Relaxed structures from a DFT study of an adatom of Ti on free-standing monolayer InSe

They can include metastable forms and reference structures, such as a clean host or a free molecule. Learned potentials proposed many of the starting structures, and made any amorphous part.

A slab (In72Se72Ti, charge +1, net moment 1 μB), relaxed in HSE06:
145
Lattice="24.2335 0 0 -12.1167 20.9868 0 0 0 21" pbc="T T F"
Se 0.001 2.5 7.359
Se 9.949 19.733 7.354
Se 20.162 2.351 7.538
Se -10.024 19.778 7.508
Se 12.094 2.332 7.64
Se 16.124 2.338 7.59
Se 2.033 5.84 7.639
Se 14.117 5.842 7.627
Se -2.034 5.877 7.585
Se 18.154 5.855 7.591
Se 0.003 9.345 7.622
Se 16.144 9.349 7.643
Se -4.049 9.354 7.622
Se 2.02 12.825 7.645
Se 4.025 16.311 7.622
Se 8.077 16.306 7.644
Se 1.992 19.816 7.62
Se 6.009 19.809 7.585
Se 4.041 2.29 7.719
Se 8.067 2.331 7.664
Se 6.058 5.817 7.666
Se 10.087 5.832 7.657
Se 4.045 9.326 7.653
Se 8.078 9.328 7.668
Se 12.11 9.337 7.659
Se -6.065 12.846 7.662
Se -2.027 12.837 7.652
Se 6.063 12.821 7.654
Se 10.109 12.833 7.67
Se 14.131 12.837 7.669
Se -4.051 16.33 7.676
Se -0.014 16.323 7.651
Se 12.152 16.344 7.729
Se -2.04 19.816 7.659
Se -8.102 16.348 7.768
Se -6.091 19.828 7.766
In 24.137 0.052 8.269
In 20.175 0 8.739
In -2.03 3.514 8.743
In 1.983 3.495 8.84
In 18.14 3.518 8.82
In 10.079 17.526 8.846
In 8.093 0.015 8.94
In 12.104 0 8.895
In 16.122 0.011 8.852
In 6.072 3.5 8.936
In 10.09 3.503 8.912
In 14.117 3.508 8.872
In -0.005 7.016 8.858
In 4.05 7.003 8.911
In 8.077 6.996 8.92
In 12.108 7.001 8.904
In 16.138 7.008 8.873
In 20.169 7.019 8.854
In -6.064 10.505 8.897
In -2.022 10.499 8.886
In 2.02 10.496 8.897
In 6.058 10.494 8.916
In 10.097 10.495 8.922
In 14.128 10.498 8.915
In -4.04 13.994 8.923
In 0.001 13.991 8.903
In 4.037 13.989 8.897
In 8.077 13.978 8.915
In 12.121 13.979 8.942
In 16.15 13.972 8.944
In -2.022 17.488 8.922
In 2.013 17.488 8.885
In 6.037 17.483 8.86
In -6.038 17.478 8.982
In -10.105 17.57 8.984
In -8.151 20.955 8.98
In -12.044 20.931 11.017
In 20.157 0.063 11.551
In 18.122 3.528 11.62
In 22.135 3.5 11.555
In 8.136 0.009 11.731
In 12.133 -0.001 11.695
In 16.147 0.011 11.65
In 2.052 3.486 11.658
In 6.091 3.499 11.734
In 10.101 3.504 11.713
In 14.122 3.507 11.672
In -0.002 6.993 11.653
In 4.049 6.993 11.71
In 8.08 6.996 11.721
In 12.112 6.999 11.704
In 16.141 7.004 11.674
In 20.181 6.997 11.652
In -6.05 10.48 11.698
In -2.012 10.483 11.686
In 2.022 10.487 11.697
In 6.059 10.493 11.717
In 10.098 10.492 11.724
In 14.133 10.488 11.717
In 16.176 13.938 11.735
In -4.023 13.978 11.725
In 0.011 13.984 11.702
In 4.045 13.991 11.698
In 8.085 13.983 11.713
In 12.13 13.963 11.74
In -2 17.482 11.724
In 2.032 17.488 11.686
In 6.058 17.491 11.655
In 10.12 17.472 11.666
In -10.047 17.517 11.822
In -6.01 17.462 11.773
In -8.075 20.928 11.817
Se -0.057 2.272 12.835
Se 12.127 2.332 12.949
Se 16.155 2.338 12.91
Se 20.166 2.346 12.853
Se -2.023 5.783 12.869
Se 2.001 5.796 12.919
Se 14.139 5.828 12.941
Se 18.17 5.827 12.911
Se -4.027 9.302 12.938
Se 0.002 9.301 12.939
Se 4.061 16.334 12.939
Se 8.095 16.355 12.923
Se 2.048 19.824 12.937
Se 6.097 19.849 12.867
Se 10.106 19.899 12.855
Se 4.025 2.327 12.961
Se 8.094 2.336 12.996
Se 6.055 5.828 12.982
Se 10.101 5.832 12.97
Se 4.034 9.319 12.964
Se 8.076 9.328 12.975
Se 12.117 9.323 12.971
Se 16.161 9.319 12.951
Se -6.032 12.792 12.983
Se -1.999 12.803 12.958
Se 2.032 12.818 12.953
Se 6.062 12.833 12.965
Se 10.096 12.829 12.986
Se 14.141 12.81 13.001
Se -8.04 16.263 12.992
Se -3.993 16.297 13.009
Se 0.029 16.317 12.957
Se 12.112 16.34 12.966
Se -5.985 19.82 12.989
Se -1.977 19.815 12.981
Se -9.708 19.601 13.48
Ti -11.874 20.85 13.646

A slab (In72Se72Ti, charge +1, net moment 3 μB), relaxed in HSE06:
145
Lattice="24.2335 0 0 -12.1167 20.9868 0 0 0 21" pbc="T T F"
Se -0.005 2.33 7.649
Se 4.056 2.325 7.622
Se 8.083 2.328 7.621
Se 12.115 2.328 7.621
Se 16.143 2.324 7.624
Se -2.018 5.838 7.641
Se 2.022 5.848 7.622
Se 6.063 5.832 7.615
Se 10.1 5.829 7.616
Se 14.136 5.831 7.618
Se 18.176 5.845 7.624
Se -4.037 9.329 7.635
Se -0.001 9.33 7.634
Se 4.038 9.334 7.619
Se 8.078 9.329 7.615
Se 12.12 9.329 7.616
Se 16.159 9.332 7.623
Se -6.056 12.827 7.631
Se -2.019 12.826 7.633
Se 2.017 12.827 7.63
Se 6.054 12.825 7.619
Se 10.099 12.824 7.616
Se 14.142 12.825 7.622
Se -8.075 16.324 7.635
Se -4.039 16.323 7.634
Se 0 16.323 7.633
Se 4.037 16.324 7.633
Se 8.065 16.316 7.621
Se 12.131 16.316 7.622
Se -10.088 19.818 7.64
Se -6.057 19.819 7.635
Se -2.019 19.819 7.631
Se 2.019 19.819 7.634
Se 6.055 19.819 7.645
Se 20.206 2.326 7.654
Se 10.097 19.833 7.653
In 2.043 3.511 8.829
In 18.157 3.509 8.83
In 10.098 17.467 8.829
In 4.055 0 8.891
In 8.084 0.002 8.885
In 12.112 0.001 8.884
In 16.141 -0.002 8.892
In -2.016 3.517 8.876
In 6.079 3.507 8.875
In 10.099 3.501 8.875
In 14.12 3.506 8.876
In -4.043 7.009 8.891
In 0.008 7.01 8.891
In 4.057 7.008 8.874
In 8.085 6.999 8.87
In 12.113 6.999 8.872
In 16.142 7.007 8.877
In -6.06 10.498 8.885
In -2.019 10.5 8.89
In 2.024 10.497 8.883
In 6.062 10.493 8.873
In 10.099 10.489 8.87
In 14.135 10.493 8.876
In -8.075 13.987 8.885
In -4.037 13.992 8.888
In -0.001 13.992 8.887
In 4.038 13.987 8.882
In 8.077 13.973 8.873
In 12.12 13.973 8.875
In -10.088 17.478 8.89
In -6.052 17.487 8.891
In -2.019 17.488 8.888
In 2.014 17.486 8.889
In 6.05 17.477 8.89
In -12.098 20.98 8.873
In 8.064 20.978 8.883
In 2.141 3.568 11.623
In 18.058 3.564 11.623
In 10.096 17.354 11.622
In 4.055 0.005 11.691
In 8.083 0.002 11.685
In 12.11 0.001 11.684
In 16.135 0.002 11.691
In -2.008 3.538 11.68
In 6.095 3.51 11.675
In 10.099 3.503 11.675
In 14.104 3.509 11.677
In 0.012 7.008 11.691
In 4.068 7.021 11.674
In 8.088 7.001 11.671
In 12.111 7.001 11.672
In 16.132 7.018 11.678
In 20.185 7.007 11.69
In -6.061 10.498 11.686
In -2.019 10.498 11.69
In 2.023 10.497 11.683
In 6.064 10.492 11.673
In 10.099 10.485 11.671
In 14.134 10.492 11.676
In -8.075 13.987 11.685
In -4.038 13.992 11.688
In -0.002 13.991 11.687
In 4.036 13.985 11.683
In 8.071 13.957 11.674
In 12.124 13.959 11.676
In -6.055 17.488 11.69
In -2.02 17.488 11.688
In 2.014 17.486 11.689
In 6.05 17.47 11.69
In 14.141 17.476 11.69
In -12.078 20.977 11.678
In 8.032 20.959 11.686
Se 4.066 2.346 12.934
Se 8.089 2.334 12.94
Se 12.109 2.332 12.94
Se 16.133 2.343 12.935
Se 2.046 5.847 12.933
Se 6.07 5.837 12.931
Se 10.099 5.832 12.93
Se 14.128 5.835 12.933
Se 18.156 5.841 12.936
Se -4.041 9.328 12.944
Se 0.003 9.329 12.944
Se 4.046 9.336 12.938
Se 8.08 9.328 12.929
Se 12.116 9.327 12.931
Se 16.152 9.334 12.941
Se -6.058 12.826 12.943
Se -2.019 12.825 12.945
Se 2.019 12.824 12.941
Se 6.055 12.818 12.938
Se 10.098 12.815 12.931
Se 14.14 12.819 12.94
Se -8.079 16.322 12.944
Se -4.039 16.323 12.945
Se -0.001 16.322 12.944
Se 4.036 16.317 12.944
Se 8.076 16.297 12.933
Se 12.116 16.301 12.934
Se -6.056 19.823 12.945
Se -2.021 19.821 12.942
Se 2.013 19.821 12.945
Se -2.019 5.836 12.952
Se -10.094 19.819 12.951
Se 6.042 19.811 12.955
Se 0.184 2.441 13.122
Se 20.027 2.407 13.098
Se 10.076 19.634 13.101
Ti 22.236 1.174 13.385

A slab (In72Se72Ti), relaxed in HSE06:
145
Lattice="24.2335 0 0 -12.1167 20.9868 0 0 0 21" pbc="T T F"
Se 0.005 2.381 7.04
Se 20.19 2.381 7.04
Se -10.006 19.754 7.029
Se 5.967 19.754 7.029
Se 10.097 19.796 7.125
Se 4.047 2.342 7.176
Se 8.082 2.34 7.195
Se 12.113 2.34 7.195
Se 16.147 2.342 7.176
Se 2.034 5.844 7.212
Se 6.069 5.848 7.217
Se 14.126 5.848 7.217
Se 18.161 5.844 7.212
Se -2.019 5.854 7.171
Se 10.097 5.85 7.227
Se -4.046 9.335 7.208
Se 0.007 9.335 7.208
Se 4.058 9.343 7.24
Se 16.137 9.343 7.24
Se -6.07 12.82 7.225
Se -2.019 12.815 7.212
Se 2.032 12.82 7.225
Se -8.078 16.3 7.199
Se -4.035 16.304 7.194
Se -0.004 16.304 7.194
Se 4.039 16.3 7.199
Se -6.025 19.803 7.161
Se -2.019 19.813 7.178
Se 1.986 19.803 7.161
Se 8.088 9.354 7.259
Se 12.107 9.354 7.259
Se 6.092 12.86 7.267
Se 10.097 12.86 7.277
Se 14.103 12.86 7.267
Se 8.179 16.408 7.431
Se 12.016 16.408 7.432
In 0.091 0.001 8.215
In 20.104 0.002 8.214
In 22.214 3.482 8.338
In 1.989 3.476 8.381
In 6.063 3.504 8.447
In 14.132 3.504 8.447
In 18.206 3.476 8.381
In -4.038 7.002 8.446
In -0.001 7.002 8.446
In -6.056 17.478 8.436
In -2.019 17.483 8.44
In 2.018 17.478 8.436
In -8.073 20.958 8.372
In -4.031 20.983 8.434
In -0.008 20.983 8.434
In 4.034 20.959 8.371
In 10.097 3.506 8.458
In 4.053 7.005 8.479
In 8.081 7.012 8.489
In 12.113 7.012 8.489
In 16.142 7.006 8.479
In -2.019 10.488 8.466
In 2.023 10.495 8.479
In 6.068 10.522 8.508
In 10.097 10.53 8.524
In 14.127 10.522 8.509
In 18.172 10.495 8.479
In -8.081 13.996 8.493
In -4.04 13.983 8.464
In 0.002 13.983 8.464
In 4.042 13.996 8.492
In -10.062 17.517 8.466
In 6.024 17.517 8.466
In 8.097 14.022 8.564
In 12.098 14.022 8.564
In 10.097 17.711 8.786
In 8.119 20.785 10.982
In 12.074 20.784 10.983
In -2.019 3.523 11.147
In 2.016 3.42 11.195
In 18.177 3.421 11.194
In 6.056 3.494 11.246
In 14.138 3.494 11.246
In 0.002 6.981 11.242
In 20.193 6.981 11.242
In -6.05 17.479 11.237
In -2.019 17.484 11.24
In 2.012 17.479 11.237
In -8.08 20.952 11.17
In -4.035 20.981 11.232
In -0.004 20.98 11.232
In 4.041 20.952 11.17
In 10.097 3.5 11.257
In 4.033 6.971 11.278
In 8.076 7.002 11.288
In 12.118 7.002 11.288
In 16.162 6.972 11.278
In -2.019 10.474 11.266
In 2.018 10.483 11.277
In 6.057 10.508 11.309
In 10.097 10.525 11.326
In 14.138 10.508 11.31
In 18.177 10.483 11.278
In -8.076 13.992 11.292
In -4.038 13.98 11.263
In -0.001 13.98 11.263
In 4.037 13.992 11.292
In -10.063 17.498 11.266
In 6.025 17.498 11.266
In 8.096 14.036 11.355
In 12.099 14.036 11.355
In 10.098 17.918 11.7
Se -10.11 19.866 12.426
Se 6.071 19.866 12.426
Se -0.112 2.246 12.509
Se 20.305 2.246 12.507
Se 4.022 2.291 12.46
Se 8.072 2.323 12.496
Se 12.123 2.323 12.496
Se 16.173 2.291 12.46
Se 1.993 5.745 12.478
Se 18.202 5.746 12.478
Se -2.019 5.795 12.478
Se 6.054 5.811 12.527
Se 10.097 5.822 12.53
Se 14.141 5.811 12.527
Se -4.037 9.296 12.519
Se -0.002 9.296 12.519
Se 4.027 9.303 12.534
Se 16.168 9.303 12.534
Se -6.049 12.814 12.53
Se -2.019 12.807 12.516
Se 2.01 12.813 12.53
Se -8.049 16.33 12.529
Se -4.032 16.32 12.5
Se -0.006 16.32 12.5
Se 4.011 16.33 12.528
Se -6.062 19.823 12.468
Se -2.019 19.818 12.492
Se 2.023 19.823 12.468
Se 8.074 9.326 12.555
Se 12.121 9.327 12.556
Se 6.049 12.838 12.567
Se 10.097 12.84 12.616
Se 14.146 12.838 12.567
Se 8.042 16.389 12.56
Se 12.153 16.389 12.56
Ti 22.213 0.385 12.778
Se 10.099 19.387 13.971

A slab (In72Se72Ti, net moment 2 μB), relaxed in HSE06:
145
Lattice="24.2335 0 0 -12.1167 20.9868 0 0 0 21" pbc="T T F"
Se -9.95 19.737 7.392
Se 0.023 2.339 7.647
Se -8.048 16.284 7.62
Se -6.017 19.819 7.631
Se 10.064 19.782 7.581
Se 8.082 2.34 7.679
Se 12.136 2.333 7.701
Se 16.184 2.33 7.726
Se 4.012 2.362 7.727
Se 6.065 5.828 7.678
Se 10.108 5.826 7.687
Se 14.152 5.819 7.704
Se 18.193 5.805 7.723
Se -4.028 9.314 7.692
Se 0.004 9.316 7.704
Se 4.034 9.323 7.679
Se 8.08 9.32 7.679
Se 12.124 9.313 7.679
Se 16.167 9.305 7.694
Se -6.047 12.805 7.664
Se -2.012 12.814 7.683
Se 2.02 12.82 7.69
Se 6.051 12.818 7.669
Se 10.098 12.81 7.659
Se 14.138 12.808 7.66
Se -4.018 16.312 7.653
Se 0.01 16.322 7.683
Se 4.04 16.322 7.692
Se 8.075 16.317 7.724
Se 12.093 16.318 7.678
Se -2.003 19.824 7.673
Se 2.031 19.82 7.694
Se 6.078 19.822 7.749
Se 20.264 2.3 7.826
Se -2.003 5.807 7.764
Se 2.016 5.8 7.783
In -11.971 20.846 8.706
In -10.063 17.51 8.823
In -8.086 20.944 8.843
In 8.087 0 8.92
In 6.065 3.503 8.945
In 10.101 3.495 8.941
In 8.082 6.99 8.936
In 12.124 6.989 8.944
In -6.049 10.488 8.937
In 2.024 10.489 8.947
In 6.057 10.488 8.927
In 10.103 10.487 8.926
In 14.141 10.486 8.929
In -8.071 13.978 8.907
In -4.037 13.988 8.92
In 0.001 13.99 8.938
In 4.042 13.986 8.938
In 8.08 13.961 8.926
In 12.117 13.977 8.913
In -6.05 17.483 8.882
In -2.017 17.489 8.923
In 2.022 17.486 8.947
In 10.1 17.524 8.938
In 0.006 20.982 8.943
In -1.916 3.47 9.019
In 1.974 3.452 9.027
In 14.149 3.495 8.966
In 18.209 3.479 8.968
In -4.031 6.998 8.97
In 0.007 7.009 9.003
In 4.063 7.001 8.95
In 16.166 6.984 8.962
In -2.014 10.49 8.95
In 6.049 17.473 8.973
In 8.15 20.914 8.994
In 4.038 20.979 8.969
In 24.079 0.1 11.477
In -10.113 17.553 11.627
In -8.143 20.972 11.647
In 8.05 0.004 11.718
In 6.054 3.506 11.741
In 10.094 3.496 11.741
In 4.078 7.036 11.741
In 8.084 6.992 11.736
In 12.12 6.993 11.743
In -6.067 10.519 11.735
In 2.024 10.505 11.748
In 6.062 10.498 11.726
In 10.104 10.491 11.725
In 14.137 10.495 11.729
In -4.054 14.007 11.719
In -0.01 13.999 11.736
In 4.035 13.987 11.739
In 8.07 13.951 11.719
In 12.113 13.987 11.71
In 16.14 14.012 11.704
In -6.079 17.5 11.681
In -2.039 17.495 11.722
In 2.004 17.487 11.748
In -0.025 20.982 11.742
In 14.14 3.498 11.767
In 18.149 3.517 11.766
In -1.843 3.557 11.829
In -4.052 7.041 11.761
In 0.003 7.041 11.8
In 16.158 6.993 11.763
In -2.026 10.513 11.751
In 6.031 17.465 11.77
In 10.073 17.5 11.764
In 8.098 20.833 11.803
In 3.997 20.979 11.76
In 1.968 3.523 11.863
Se -10.216 19.881 12.838
Se 12.141 16.337 12.923
Se -8.117 16.359 12.917
Se -6.112 19.831 12.928
Se 4.041 2.297 12.961
Se 8.073 2.328 12.988
Se 12.114 2.328 12.999
Se 16.167 2.325 13.032
Se 6.072 5.834 13.003
Se 10.102 5.828 12.994
Se 14.136 5.831 13.013
Se 18.185 5.828 13.032
Se -2.055 5.917 13.036
Se 2.069 5.911 13.01
Se 8.083 9.33 12.978
Se 12.122 9.328 12.987
Se 16.157 9.334 12.992
Se -4.058 9.371 13.01
Se -0.001 9.379 13.027
Se 4.053 9.357 13.004
Se 2.01 12.838 12.994
Se 6.052 12.816 12.992
Se 10.105 12.819 12.98
Se 14.135 12.832 12.969
Se -6.079 12.855 12.975
Se -2.038 12.85 12.988
Se -4.069 16.34 12.963
Se -0.025 16.33 12.988
Se 4.01 16.307 13.013
Se 8.061 16.267 12.973
Se -2.053 19.823 12.983
Se 1.98 19.817 13.011
Se 5.981 19.803 13.021
Se 20.239 2.293 13.098
Ti 22.516 1.047 13.489
Se 9.756 19.543 13.461
Se 0.061 2.877 13.608

A slab (In72Se72Ti, charge -1, net moment 1 μB), relaxed in r2SCAN+rVV10:
145
Lattice="24.0428 0 0 -12.0214 20.8217 0 0 0 21" pbc="T T F"
Se 20.02 2.349 6.844
Se -9.934 19.603 6.835
Se 5.924 19.603 6.834
Se 0.013 2.345 6.851
Se -5.971 19.646 6.941
Se 1.962 19.646 6.942
Se 4.014 2.326 6.971
Se 8.019 2.33 6.975
Se 12.015 2.33 6.976
Se 16.019 2.325 6.974
Se -2.005 5.791 6.965
Se 2.021 5.787 7.01
Se 6.023 5.81 7.004
Se 10.017 5.817 7.012
Se 14.011 5.81 7.005
Se 18.011 5.788 7.011
Se -4.015 9.248 6.996
Se 0.005 9.248 6.996
Se 4.029 9.27 7.031
Se 8.025 9.295 7.046
Se 12.009 9.295 7.047
Se 16.005 9.27 7.033
Se -6.021 12.712 7.007
Se -2.005 12.703 6.999
Se 2.012 12.712 7.006
Se -8.014 16.176 6.994
Se -4.003 16.171 6.98
Se -0.006 16.171 6.98
Se 4.005 16.177 6.994
Se -2.004 19.654 6.951
Se 10.018 19.687 6.966
Se 6.045 12.767 7.054
Se 10.017 12.781 7.065
Se 13.989 12.767 7.055
Se 8.102 16.294 7.16
Se 11.933 16.296 7.166
In 0.094 0.002 8.12
In 19.939 0.006 8.11
In 8.024 -0.001 8.229
In 12.01 -0.001 8.23
In 1.966 3.435 8.22
In 18.069 3.435 8.22
In 22.037 3.425 8.159
In -6.01 17.343 8.245
In -2.004 17.345 8.243
In 2.001 17.343 8.245
In -8.013 20.788 8.179
In 4.003 20.787 8.181
In 6.012 3.481 8.253
In 10.017 3.488 8.259
In 14.022 3.481 8.255
In -0.005 6.929 8.26
In 4.017 6.949 8.293
In 16.016 6.949 8.295
In 20.038 6.929 8.261
In 8.016 6.972 8.296
In 12.018 6.972 8.296
In -2.005 10.391 8.274
In 2.003 10.406 8.286
In 18.031 10.406 8.287
In 6.02 10.454 8.318
In 10.017 10.476 8.331
In 14.013 10.455 8.32
In -8.016 13.887 8.297
In -4.011 13.866 8.27
In 0.001 13.866 8.269
In 4.007 13.887 8.296
In -10.002 17.381 8.286
In 5.996 17.379 8.284
In 8.032 13.963 8.361
In 12.002 13.962 8.364
In 10.015 17.555 8.642
In 7.91 20.475 10.873
In 12.122 20.467 10.884
In 8.038 -0.001 11.01
In 11.997 -0.001 11.012
In 1.963 3.34 11.015
In 18.07 3.337 11.016
In 22.036 3.433 10.952
In 6.009 3.478 11.036
In 10.017 3.488 11.043
In 14.025 3.478 11.038
In -0.003 6.898 11.042
In 20.037 6.897 11.043
In -5.998 17.339 11.032
In -2.004 17.343 11.028
In 1.989 17.339 11.031
In -7.951 20.785 10.961
In 3.944 20.785 10.964
In 3.993 6.91 11.077
In 16.04 6.91 11.079
In 8.012 6.97 11.08
In 12.022 6.97 11.081
In -2.005 10.37 11.06
In 1.997 10.389 11.07
In 18.037 10.389 11.071
In 6.016 10.454 11.104
In 10.017 10.49 11.117
In 14.018 10.455 11.105
In -8.009 13.875 11.081
In -4.007 13.856 11.054
In -0.002 13.856 11.054
In 4 13.875 11.079
In 8.051 14.031 11.144
In 11.982 14.034 11.147
In -9.987 17.342 11.082
In 5.979 17.343 11.08
In 10.014 18.169 11.516
Se -0.111 2.153 12.277
Se 20.144 2.154 12.281
Se 4.011 2.272 12.274
Se 8.015 2.311 12.3
Se 12.019 2.31 12.301
Se 16.023 2.271 12.276
Se -2.004 5.718 12.291
Se 1.979 5.682 12.294
Se 18.055 5.68 12.294
Se 6.015 5.776 12.342
Se 10.017 5.792 12.339
Se 14.019 5.776 12.343
Se -4.007 9.205 12.333
Se -0.002 9.206 12.333
Se 4.002 9.236 12.343
Se 16.031 9.235 12.344
Se -5.998 12.699 12.344
Se -2.004 12.689 12.326
Se 1.99 12.699 12.344
Se -7.966 16.182 12.345
Se -3.994 16.178 12.31
Se -0.015 16.178 12.31
Se 3.958 16.184 12.343
Se -9.861 19.667 12.323
Se -5.958 19.661 12.289
Se -2.004 19.658 12.304
Se 1.95 19.66 12.291
Se 5.858 19.668 12.32
Se 8.017 9.277 12.367
Se 12.017 9.277 12.368
Se 6.022 12.774 12.363
Se 10.016 12.786 12.416
Se 14.011 12.774 12.365
Se 8.035 16.355 12.359
Se 11.996 16.359 12.361
Ti 22.035 0.1 12.597
Se 10.001 19.25 14.166

A slab (In72Se72Ti, charge -1, net moment 1 μB), relaxed in r2SCAN+rVV10:
145
Lattice="24.0428 0 0 -12.0214 20.8217 0 0 0 21" pbc="T T F"
Se 0.008 2.415 6.832
Se -7.921 16.148 6.834
Se 11.995 16.161 6.846
Se 9.977 19.655 6.844
Se -2.012 5.823 6.94
Se -5.979 12.695 6.941
Se 11.976 2.299 7.047
Se 15.995 2.307 7.003
Se 20.017 2.31 6.971
Se 9.985 5.749 7.047
Se 2.015 5.788 6.993
Se 13.992 5.763 7.012
Se 18.011 5.775 6.975
Se 4.017 9.246 7.006
Se 8.008 9.222 7.03
Se 12.001 9.225 7.004
Se 16.012 9.237 6.975
Se -4.003 9.254 6.951
Se 0.013 9.265 6.979
Se -1.986 12.727 6.98
Se 2.017 12.73 6.998
Se 6.014 12.716 6.993
Se 10.019 12.7 7.007
Se 14.015 12.707 6.972
Se -3.996 16.199 6.994
Se 0 16.204 7.006
Se 4.004 16.198 6.993
Se 8.003 16.186 6.962
Se -10.042 19.648 6.976
Se 1.974 19.671 7.03
Se 5.992 19.674 7.006
Se 7.962 2.281 7.065
Se 5.987 5.727 7.054
Se -2.062 19.669 7.054
Se 3.962 2.182 7.171
Se -6.145 19.688 7.171
In 23.982 0.078 8.116
In 14.064 17.256 8.119
In -1.978 3.484 8.179
In 0.003 6.94 8.244
In 20.027 6.944 8.229
In -2.004 10.408 8.243
In 18.033 10.398 8.23
In -7.988 13.893 8.18
In -4.004 13.88 8.245
In 12.027 13.926 8.219
In 10.052 17.369 8.157
In 8.057 20.801 8.217
In 16.011 0 8.291
In 9.958 3.433 8.332
In 1.965 3.465 8.287
In 13.993 3.452 8.296
In 18.018 3.461 8.253
In 3.998 6.932 8.296
In 7.978 6.905 8.318
In 11.992 6.919 8.296
In 16.009 6.927 8.259
In 2.013 10.411 8.268
In 6.01 10.408 8.285
In 10.011 10.393 8.292
In 14.012 10.4 8.254
In 0.007 13.885 8.268
In 4.019 13.886 8.272
In 8.018 13.884 8.258
In -6.033 17.317 8.288
In -2.014 17.344 8.296
In 2.003 17.349 8.284
In 6.017 17.349 8.257
In -0.046 20.804 8.318
In 5.949 3.411 8.366
In -4.087 20.794 8.366
In -8.196 20.714 8.647
In 0.252 0.25 10.876
In -9.671 17.44 10.879
In 10.044 17.364 10.949
In 20.167 0.023 11.013
In -2.005 3.535 10.961
In 18.023 3.459 11.036
In 16.01 6.927 11.043
In -0.002 6.953 11.03
In 20.021 6.956 11.01
In -2.002 10.409 11.027
In 14.013 10.405 11.037
In 18.04 10.386 11.011
In -7.956 13.843 10.962
In -3.995 13.87 11.031
In 8.045 13.899 11.04
In 12.11 13.98 11.014
In 6.043 17.366 11.04
In 16.058 -0.001 11.076
In 5.897 3.361 11.148
In 9.946 3.426 11.118
In 13.997 3.45 11.08
In 1.99 3.496 11.083
In 4.005 6.944 11.08
In 7.976 6.911 11.104
In 11.991 6.923 11.081
In 2.019 10.419 11.053
In 6.022 10.422 11.069
In 10.034 10.433 11.076
In 0.017 13.887 11.053
In 4.037 13.896 11.058
In -5.993 17.324 11.084
In -2 17.344 11.08
In 2.021 17.352 11.068
In -4.156 20.774 11.148
In -0.042 20.8 11.104
In -8.728 20.408 11.522
Se 16.03 2.316 12.341
Se 20.067 2.33 12.273
Se -0.084 2.434 12.319
Se -2.031 5.825 12.288
Se 1.984 5.827 12.343
Se 14.014 5.775 12.339
Se 18.03 5.78 12.299
Se 12.026 9.25 12.342
Se -4.007 9.252 12.303
Se 0.002 9.269 12.309
Se 4.018 9.273 12.343
Se 8.024 9.264 12.343
Se 16.026 9.25 12.3
Se -5.986 12.676 12.289
Se -1.988 12.715 12.309
Se 2.029 12.736 12.324
Se 6.047 12.745 12.332
Se 14.057 12.739 12.274
Se 10.09 12.793 12.292
Se -7.949 16.057 12.322
Se -3.977 16.153 12.344
Se 0.024 16.19 12.343
Se 4.045 16.212 12.332
Se 8.065 16.222 12.289
Se 12.098 16.37 12.278
Se 10.209 19.641 12.278
Se 2.019 19.665 12.342
Se 6.108 19.69 12.291
Se 3.876 2.211 12.361
Se 7.958 2.279 12.416
Se 11.997 2.3 12.367
Se 5.971 5.747 12.366
Se 9.996 5.766 12.367
Se -6.163 19.6 12.361
Se -2.053 19.646 12.366
Ti 12.931 19.031 12.61
Se -9.652 19.868 14.168
